Relaxed structures from a DFT study of Mo(CO)6 adsorbed on Si-terminated tetragonal MoSi2(112) precovered with 2.4 Cl per nm²

They can include metastable forms and reference structures, such as a clean host or a free molecule. Learned potentials proposed many of the starting structures, and made any amorphous part.

A slab (C6Cl4Mo33O6Si80), relaxed in rev-vdW-DF2 with the first 64 atoms held:
129
Lattice="12.8556 0 0 -0.0108 12.8556 0 0 0 27.5" pbc="T T F"
Si 0.033 0.033 6
Si 6.461 0.033 6
Si 3.244 3.247 6
Si 9.672 3.247 6
Si 0.028 6.461 6
Si 6.456 6.461 6
Si 3.239 9.675 6
Si 9.667 9.675 6
Si 4.03 0.817 6.673
Si 10.458 0.817 6.673
Si 0.814 4.031 6.673
Si 7.242 4.031 6.673
Si 4.025 7.245 6.673
Si 10.453 7.245 6.673
Si 0.808 10.459 6.673
Si 7.236 10.459 6.673
Mo 1.63 1.631 7.321
Mo 8.058 1.631 7.321
Mo 4.841 4.845 7.321
Mo 11.269 4.845 7.321
Mo 1.624 8.059 7.321
Mo 8.052 8.059 7.321
Mo 4.836 11.273 7.321
Mo 11.263 11.273 7.321
Si 5.657 2.445 7.968
Si 12.085 2.445 7.968
Si 2.44 5.659 7.968
Si 8.868 5.659 7.968
Si 5.652 8.873 7.968
Si 12.079 8.873 7.968
Si 2.435 12.087 7.968
Si 8.863 12.087 7.968
Si 0.015 0.015 8.641
Si 6.443 0.015 8.641
Si 3.226 3.229 8.641
Si 9.654 3.229 8.641
Si 0.01 6.443 8.641
Si 6.438 6.443 8.641
Si 3.221 9.657 8.641
Si 9.649 9.657 8.641
Mo 4.042 0.829 9.289
Mo 10.47 0.829 9.289
Mo 0.826 4.043 9.289
Mo 7.253 4.043 9.289
Mo 4.037 7.257 9.289
Mo 10.465 7.257 9.289
Mo 0.82 10.471 9.289
Mo 7.248 10.471 9.289
Si 1.642 1.643 9.937
Si 8.069 1.643 9.937
Si 4.853 4.857 9.937
Si 11.281 4.857 9.937
Si 1.636 8.071 9.937
Si 8.064 8.071 9.937
Si 4.847 11.285 9.937
Si 11.275 11.285 9.937
Si 5.639 2.427 10.609
Si 12.066 2.427 10.609
Si 2.422 5.641 10.609
Si 8.85 5.641 10.609
Si 5.633 8.855 10.609
Si 12.061 8.855 10.609
Si 2.417 12.069 10.609
Si 8.845 12.069 10.609
Mo 6.443 0.02 11.249
Mo 9.665 3.244 11.248
Mo 0.018 0.016 11.254
Mo 3.226 3.237 11.254
Mo 0.014 6.449 11.279
Mo 6.449 6.449 11.255
Mo 9.653 9.636 11.34
Mo 3.22 9.661 11.257
Si 4.026 0.817 11.848
Si 10.465 0.81 11.842
Si 7.236 4.029 11.848
Si 4.012 7.258 11.846
Si 0.801 10.47 11.849
Si 0.829 4.021 11.85
Si 10.449 7.242 11.925
Si 7.228 10.463 11.863
Si 11.284 4.782 12.587
Si 8.013 8.014 12.629
Si 8.057 1.681 12.725
Si 4.869 4.843 12.706
Si 1.636 8.062 12.737
Si 4.828 11.3 12.736
Si 1.64 1.632 12.753
Si 11.318 11.323 12.771
Mo 5.621 2.428 13.128
Mo 8.847 5.595 13.143
Mo 2.415 12.072 13.145
Mo 12.055 2.417 13.157
Mo 2.414 5.612 13.166
Mo 5.624 8.852 13.155
Mo 8.794 12.105 13.153
Mo 12.048 8.84 13.295
Si 6.42 0.118 13.836
Si 3.276 3.235 13.84
Si 0.05 0.04 13.882
Si 9.677 3.29 13.854
Si 0.114 6.418 13.872
Si 6.551 6.46 13.871
Si 3.288 9.657 13.859
Si 9.64 9.944 13.85
Si 10.308 0.89 14.299
Si 4.171 7.01 14.289
Si 0.961 10.357 14.347
Si 3.935 0.818 14.474
Si 0.901 3.818 14.463
Si 7.196 3.929 14.461
Si 10.672 6.641 14.5
Si 6.889 10.678 14.467
C 10.823 8.433 15.046
O 9.581 9.05 15.289
Cl 4.018 0.899 16.563
Cl 0.863 3.79 16.565
Cl 7.267 3.942 16.56
C 1.079 7.716 16.633
Mo 12.551 9.246 16.574
Cl 6.916 10.655 16.562
C 1.29 10.522 16.732
C 11.297 10.872 16.782
O 1.918 6.97 16.88
O 10.648 11.784 17.038
O 2.164 11.155 17.157
C 11.132 7.964 17.352
O 10.39 7.299 17.924
C 0.015 9.42 18.54
O 0.196 9.528 19.671

A slab (C6Cl4Mo33O6Si80), relaxed in rev-vdW-DF2 with the first 64 atoms held:
129
Lattice="12.8556 0 0 -0.0108 12.8556 0 0 0 27.5" pbc="T T F"
Si 0.033 0.033 6
Si 6.461 0.033 6
Si 3.244 3.247 6
Si 9.672 3.247 6
Si 0.028 6.461 6
Si 6.456 6.461 6
Si 3.239 9.675 6
Si 9.667 9.675 6
Si 4.03 0.817 6.673
Si 10.458 0.817 6.673
Si 0.814 4.031 6.673
Si 7.242 4.031 6.673
Si 4.025 7.245 6.673
Si 10.453 7.245 6.673
Si 0.808 10.459 6.673
Si 7.236 10.459 6.673
Mo 1.63 1.631 7.321
Mo 8.058 1.631 7.321
Mo 4.841 4.845 7.321
Mo 11.269 4.845 7.321
Mo 1.624 8.059 7.321
Mo 8.052 8.059 7.321
Mo 4.836 11.273 7.321
Mo 11.263 11.273 7.321
Si 5.657 2.445 7.968
Si 12.085 2.445 7.968
Si 2.44 5.659 7.968
Si 8.868 5.659 7.968
Si 5.652 8.873 7.968
Si 12.079 8.873 7.968
Si 2.435 12.087 7.968
Si 8.863 12.087 7.968
Si 0.015 0.015 8.641
Si 6.443 0.015 8.641
Si 3.226 3.229 8.641
Si 9.654 3.229 8.641
Si 0.01 6.443 8.641
Si 6.438 6.443 8.641
Si 3.221 9.657 8.641
Si 9.649 9.657 8.641
Mo 4.042 0.829 9.289
Mo 10.47 0.829 9.289
Mo 0.826 4.043 9.289
Mo 7.253 4.043 9.289
Mo 4.037 7.257 9.289
Mo 10.465 7.257 9.289
Mo 0.82 10.471 9.289
Mo 7.248 10.471 9.289
Si 1.642 1.643 9.937
Si 8.069 1.643 9.937
Si 4.853 4.857 9.937
Si 11.281 4.857 9.937
Si 1.636 8.071 9.937
Si 8.064 8.071 9.937
Si 4.847 11.285 9.937
Si 11.275 11.285 9.937
Si 5.639 2.427 10.609
Si 12.066 2.427 10.609
Si 2.422 5.641 10.609
Si 8.85 5.641 10.609
Si 5.633 8.855 10.609
Si 12.061 8.855 10.609
Si 2.417 12.069 10.609
Si 8.845 12.069 10.609
Mo 0.024 0.015 11.256
Mo 6.449 0.016 11.255
Mo 3.226 3.238 11.255
Mo 9.654 3.236 11.257
Mo 0.017 6.444 11.253
Mo 6.446 6.444 11.251
Mo 3.222 9.664 11.251
Mo 9.649 9.666 11.253
Si 4.026 0.809 11.843
Si 10.446 0.815 11.839
Si 0.812 4.025 11.848
Si 7.238 4.026 11.848
Si 4.016 7.239 11.841
Si 10.45 7.234 11.841
Si 0.802 10.458 11.847
Si 7.236 10.453 11.844
Si 1.624 8.067 12.744
Si 8.044 8.075 12.748
Si 4.842 11.275 12.745
Si 11.276 11.263 12.749
Si 1.62 1.647 12.755
Si 8.057 1.639 12.761
Si 4.854 4.84 12.75
Si 11.272 4.844 12.755
Mo 12.05 2.414 13.15
Mo 5.615 8.84 13.147
Mo 5.623 2.414 13.154
Mo 2.404 5.626 13.167
Mo 8.833 5.626 13.165
Mo 12.048 8.839 13.15
Mo 2.403 12.05 13.168
Mo 8.827 12.049 13.165
Si 6.452 0.043 13.85
Si 6.468 6.448 13.843
Si 0.018 6.469 13.845
Si 3.241 9.671 13.841
Si 0.057 0.007 13.854
Si 9.661 3.243 13.857
Si 3.214 3.273 13.855
Si 9.638 9.698 13.851
Si 10.48 0.717 14.286
Si 3.92 0.849 14.3
Si 4.021 7.171 14.298
Si 10.337 7.281 14.296
Si 7.081 10.496 14.446
Si 7.202 3.972 14.459
Si 0.664 4.069 14.457
Si 0.837 10.32 14.456
Cl 7.002 10.416 16.55
Cl 0.669 4.084 16.557
Cl 7.146 4.077 16.557
Cl 0.893 10.286 16.562
O 8.029 0.895 16.916
O 10.359 9.774 17.037
O 0.013 0.784 17.125
C 8.892 0.451 17.534
C 10.353 10.761 17.63
C 11.937 0.384 17.671
Mo 10.337 12.489 18.741
C 10.33 1.358 19.87
C 8.821 11.694 19.888
C 11.706 11.641 20.025
O 10.322 2.323 20.494
O 7.982 11.242 20.528
O 12.462 11.161 20.744

A slab (C6Cl4Mo33O6Si80), relaxed in rev-vdW-DF2 with the first 64 atoms held:
129
Lattice="12.8556 0 0 -0.0108 12.8556 0 0 0 27.5" pbc="T T F"
Si 0.033 0.033 6
Si 6.461 0.033 6
Si 3.244 3.247 6
Si 9.672 3.247 6
Si 0.028 6.461 6
Si 6.456 6.461 6
Si 3.239 9.675 6
Si 9.667 9.675 6
Si 4.03 0.817 6.673
Si 10.458 0.817 6.673
Si 0.814 4.031 6.673
Si 7.242 4.031 6.673
Si 4.025 7.245 6.673
Si 10.453 7.245 6.673
Si 0.808 10.459 6.673
Si 7.236 10.459 6.673
Mo 1.63 1.631 7.321
Mo 8.058 1.631 7.321
Mo 4.841 4.845 7.321
Mo 11.269 4.845 7.321
Mo 1.624 8.059 7.321
Mo 8.052 8.059 7.321
Mo 4.836 11.273 7.321
Mo 11.263 11.273 7.321
Si 5.657 2.445 7.968
Si 12.085 2.445 7.968
Si 2.44 5.659 7.968
Si 8.868 5.659 7.968
Si 5.652 8.873 7.968
Si 12.079 8.873 7.968
Si 2.435 12.087 7.968
Si 8.863 12.087 7.968
Si 0.015 0.015 8.641
Si 6.443 0.015 8.641
Si 3.226 3.229 8.641
Si 9.654 3.229 8.641
Si 0.01 6.443 8.641
Si 6.438 6.443 8.641
Si 3.221 9.657 8.641
Si 9.649 9.657 8.641
Mo 4.042 0.829 9.289
Mo 10.47 0.829 9.289
Mo 0.826 4.043 9.289
Mo 7.253 4.043 9.289
Mo 4.037 7.257 9.289
Mo 10.465 7.257 9.289
Mo 0.82 10.471 9.289
Mo 7.248 10.471 9.289
Si 1.642 1.643 9.937
Si 8.069 1.643 9.937
Si 4.853 4.857 9.937
Si 11.281 4.857 9.937
Si 1.636 8.071 9.937
Si 8.064 8.071 9.937
Si 4.847 11.285 9.937
Si 11.275 11.285 9.937
Si 5.639 2.427 10.609
Si 12.066 2.427 10.609
Si 2.422 5.641 10.609
Si 8.85 5.641 10.609
Si 5.633 8.855 10.609
Si 12.061 8.855 10.609
Si 2.417 12.069 10.609
Si 8.845 12.069 10.609
Mo 6.447 0.02 11.249
Mo 3.229 3.226 11.238
Mo 0.019 6.444 11.244
Mo 0.039 0.019 11.302
Mo 9.661 3.227 11.255
Mo 6.438 6.442 11.25
Mo 3.213 9.674 11.293
Mo 9.655 9.671 11.264
Si 4.021 0.828 11.848
Si 0.826 4.008 11.837
Si 7.243 4.032 11.847
Si 10.446 7.234 11.848
Si 10.462 0.792 11.851
Si 4.033 7.237 11.854
Si 0.785 10.473 11.899
Si 7.222 10.466 11.856
Si 1.644 7.988 12.609
Si 1.628 1.631 12.748
Si 8.041 1.655 12.702
Si 11.268 4.878 12.726
Si 8.063 8.066 12.726
Si 4.862 4.856 12.75
Si 4.845 11.276 12.766
Si 11.28 11.265 12.787
Mo 5.64 2.427 13.13
Mo 2.412 5.618 13.148
Mo 8.833 5.636 13.133
Mo 5.63 8.831 13.139
Mo 12.05 8.801 13.127
Mo 12.03 2.435 13.168
Mo 8.816 12.052 13.173
Mo 2.401 12.045 13.31
Si 6.495 0.007 13.832
Si 3.257 3.234 13.807
Si 6.491 6.467 13.845
Si 9.699 9.658 13.85
Si 12.693 0.152 13.938
Si 9.633 3.328 13.855
Si 0.023 6.505 13.853
Si 3.328 9.613 13.893
Si 10.155 0.977 14.312
Si 0.638 4.139 14.283
Si 4.177 0.762 14.355
Si 1.017 9.872 14.41
Si 7.126 4.031 14.464
Si 4.097 7.046 14.46
Si 10.351 7.209 14.465
Si 7.298 10.239 14.475
C 1.076 12.028 14.965
O 0.663 10.929 15.711
Mo 2.848 0.224 16.62
Cl 7.143 4.028 16.562
Cl 4.114 6.93 16.551
Cl 10.437 7.18 16.561
Cl 7.257 10.328 16.573
C 2.568 2.247 16.694
C 4.868 0.495 16.772
O 2.427 3.355 16.986
C 3.157 11.058 16.991
O 5.957 0.681 17.113
C 0.845 0.232 17.202
O 3.363 10.003 17.39
O 12.649 0.359 17.643
C 3.139 0.44 18.58
O 3.329 0.554 19.709

A slab (C6Cl4Mo33O6Si80), relaxed in rev-vdW-DF2 with the first 64 atoms held:
129
Lattice="12.8556 0 0 -0.0108 12.8556 0 0 0 27.5" pbc="T T F"
Si 0.033 0.033 6
Si 6.461 0.033 6
Si 3.244 3.247 6
Si 9.672 3.247 6
Si 0.028 6.461 6
Si 6.456 6.461 6
Si 3.239 9.675 6
Si 9.667 9.675 6
Si 4.03 0.817 6.673
Si 10.458 0.817 6.673
Si 0.814 4.031 6.673
Si 7.242 4.031 6.673
Si 4.025 7.245 6.673
Si 10.453 7.245 6.673
Si 0.808 10.459 6.673
Si 7.236 10.459 6.673
Mo 1.63 1.631 7.321
Mo 8.058 1.631 7.321
Mo 4.841 4.845 7.321
Mo 11.269 4.845 7.321
Mo 1.624 8.059 7.321
Mo 8.052 8.059 7.321
Mo 4.836 11.273 7.321
Mo 11.263 11.273 7.321
Si 5.657 2.445 7.968
Si 12.085 2.445 7.968
Si 2.44 5.659 7.968
Si 8.868 5.659 7.968
Si 5.652 8.873 7.968
Si 12.079 8.873 7.968
Si 2.435 12.087 7.968
Si 8.863 12.087 7.968
Si 0.015 0.015 8.641
Si 6.443 0.015 8.641
Si 3.226 3.229 8.641
Si 9.654 3.229 8.641
Si 0.01 6.443 8.641
Si 6.438 6.443 8.641
Si 3.221 9.657 8.641
Si 9.649 9.657 8.641
Mo 4.042 0.829 9.289
Mo 10.47 0.829 9.289
Mo 0.826 4.043 9.289
Mo 7.253 4.043 9.289
Mo 4.037 7.257 9.289
Mo 10.465 7.257 9.289
Mo 0.82 10.471 9.289
Mo 7.248 10.471 9.289
Si 1.642 1.643 9.937
Si 8.069 1.643 9.937
Si 4.853 4.857 9.937
Si 11.281 4.857 9.937
Si 1.636 8.071 9.937
Si 8.064 8.071 9.937
Si 4.847 11.285 9.937
Si 11.275 11.285 9.937
Si 5.639 2.427 10.609
Si 12.066 2.427 10.609
Si 2.422 5.641 10.609
Si 8.85 5.641 10.609
Si 5.633 8.855 10.609
Si 12.061 8.855 10.609
Si 2.417 12.069 10.609
Si 8.845 12.069 10.609
Mo 0.017 0.018 11.254
Mo 6.444 0.022 11.252
Mo 3.233 3.234 11.257
Mo 9.656 3.232 11.254
Mo 0.015 6.449 11.257
Mo 6.439 6.451 11.255
Mo 3.229 9.658 11.256
Mo 9.656 9.658 11.252
Si 4.028 0.809 11.848
Si 10.456 0.815 11.85
Si 0.809 4.026 11.849
Si 7.235 4.027 11.843
Si 4.022 7.24 11.842
Si 10.445 7.242 11.847
Si 0.805 10.452 11.843
Si 7.229 10.45 11.836
Si 8.068 1.624 12.743
Si 4.845 4.846 12.737
Si 1.623 8.064 12.735
Si 11.255 11.284 12.741
Si 1.633 1.639 12.765
Si 11.274 4.85 12.765
Si 8.064 8.055 12.766
Si 4.83 11.287 12.763
Mo 12.058 2.42 13.135
Mo 5.623 2.408 13.163
Mo 2.401 5.62 13.164
Mo 8.841 5.623 13.152
Mo 5.615 8.837 13.17
Mo 12.042 8.839 13.163
Mo 2.398 12.06 13.152
Mo 8.833 12.057 13.152
Si 6.437 0.047 13.85
Si 3.229 3.248 13.842
Si 0.019 6.452 13.842
Si 9.672 9.658 13.849
Si 0.017 0.068 13.855
Si 9.7 3.237 13.854
Si 6.456 6.451 13.859
Si 3.223 9.684 13.86
Si 7.229 3.964 14.298
Si 3.949 7.208 14.306
Si 7.193 10.449 14.289
Si 0.715 10.471 14.297
Si 10.41 0.79 14.446
Si 3.908 0.834 14.458
Si 0.731 3.989 14.466
Si 10.434 7.161 14.458
Cl 10.379 0.753 16.546
Cl 3.923 0.784 16.558
Cl 0.764 4.008 16.571
Cl 10.393 7.164 16.558
O 4.549 4.425 16.771
O 1.15 7.782 16.755
O 5.682 8.982 17.333
C 4.202 5.332 17.388
C 2.059 7.448 17.376
C 4.93 8.218 17.751
Mo 3.613 6.887 18.607
C 2.318 5.582 19.543
C 5.095 6.34 19.927
C 3.036 8.372 19.91
O 1.599 4.861 20.074
O 2.715 9.194 20.645
O 5.915 6.038 20.674

A slab (C6Cl4Mo33O6Si80), relaxed in rev-vdW-DF2 with the first 64 atoms held:
129
Lattice="12.8556 0 0 -0.0108 12.8556 0 0 0 27.5" pbc="T T F"
Si 0.033 0.033 6
Si 6.461 0.033 6
Si 3.244 3.247 6
Si 9.672 3.247 6
Si 0.028 6.461 6
Si 6.456 6.461 6
Si 3.239 9.675 6
Si 9.667 9.675 6
Si 4.03 0.817 6.673
Si 10.458 0.817 6.673
Si 0.814 4.031 6.673
Si 7.242 4.031 6.673
Si 4.025 7.245 6.673
Si 10.453 7.245 6.673
Si 0.808 10.459 6.673
Si 7.236 10.459 6.673
Mo 1.63 1.631 7.321
Mo 8.058 1.631 7.321
Mo 4.841 4.845 7.321
Mo 11.269 4.845 7.321
Mo 1.624 8.059 7.321
Mo 8.052 8.059 7.321
Mo 4.836 11.273 7.321
Mo 11.263 11.273 7.321
Si 5.657 2.445 7.968
Si 12.085 2.445 7.968
Si 2.44 5.659 7.968
Si 8.868 5.659 7.968
Si 5.652 8.873 7.968
Si 12.079 8.873 7.968
Si 2.435 12.087 7.968
Si 8.863 12.087 7.968
Si 0.015 0.015 8.641
Si 6.443 0.015 8.641
Si 3.226 3.229 8.641
Si 9.654 3.229 8.641
Si 0.01 6.443 8.641
Si 6.438 6.443 8.641
Si 3.221 9.657 8.641
Si 9.649 9.657 8.641
Mo 4.042 0.829 9.289
Mo 10.47 0.829 9.289
Mo 0.826 4.043 9.289
Mo 7.253 4.043 9.289
Mo 4.037 7.257 9.289
Mo 10.465 7.257 9.289
Mo 0.82 10.471 9.289
Mo 7.248 10.471 9.289
Si 1.642 1.643 9.937
Si 8.069 1.643 9.937
Si 4.853 4.857 9.937
Si 11.281 4.857 9.937
Si 1.636 8.071 9.937
Si 8.064 8.071 9.937
Si 4.847 11.285 9.937
Si 11.275 11.285 9.937
Si 5.639 2.427 10.609
Si 12.066 2.427 10.609
Si 2.422 5.641 10.609
Si 8.85 5.641 10.609
Si 5.633 8.855 10.609
Si 12.061 8.855 10.609
Si 2.417 12.069 10.609
Si 8.845 12.069 10.609
Mo 3.223 9.663 11.25
Mo 0.023 0.015 11.257
Mo 6.45 0.016 11.253
Mo 3.226 3.238 11.256
Mo 9.655 3.237 11.256
Mo 0.016 6.444 11.253
Mo 6.447 6.444 11.253
Mo 9.649 9.665 11.254
Si 4.025 0.807 11.839
Si 10.451 0.812 11.84
Si 0.813 4.024 11.849
Si 7.237 4.028 11.845
Si 4.017 7.24 11.841
Si 10.449 7.235 11.843
Si 0.8 10.459 11.846
Si 7.235 10.454 11.846
Si 1.625 8.068 12.745
Si 8.045 8.073 12.746
Si 4.845 11.275 12.746
Si 1.62 1.643 12.759
Si 8.055 1.641 12.752
Si 4.854 4.839 12.752
Si 11.273 4.844 12.751
Si 11.274 11.265 12.759
Mo 5.623 2.412 13.148
Mo 12.051 2.415 13.153
Mo 2.405 5.627 13.167
Mo 8.833 5.625 13.169
Mo 5.618 8.84 13.15
Mo 12.047 8.838 13.152
Mo 2.403 12.047 13.163
Mo 8.825 12.054 13.164
Si 6.454 0.038 13.847
Si 6.469 6.445 13.847
Si 0.019 6.468 13.843
Si 3.248 9.67 13.838
Si 0.05 0.002 13.855
Si 9.661 3.248 13.854
Si 3.214 3.269 13.856
Si 9.638 9.698 13.853
Si 3.93 0.836 14.293
Si 10.448 0.754 14.291
Si 4.025 7.166 14.299
Si 10.348 7.272 14.301
Si 7.201 3.958 14.452
Si 0.666 4.072 14.459
Si 0.853 10.304 14.452
Si 7.106 10.48 14.454
Cl 7.093 3.975 16.547
Cl 0.695 4.138 16.566
Cl 0.924 10.201 16.557
Cl 7.069 10.455 16.554
O 1.468 0.822 16.94
O 10.445 11.007 16.9
O 10.253 2.986 17.166
C 0.494 0.712 17.542
C 10.871 11.895 17.495
C 10.746 2.079 17.675
Mo 11.651 0.533 18.689
C 12.577 11.909 19.773
C 9.974 0.372 19.875
C 12.432 1.935 19.978
O 0.251 11.088 20.377
O 9.038 0.284 20.536
O 0.015 2.711 20.703
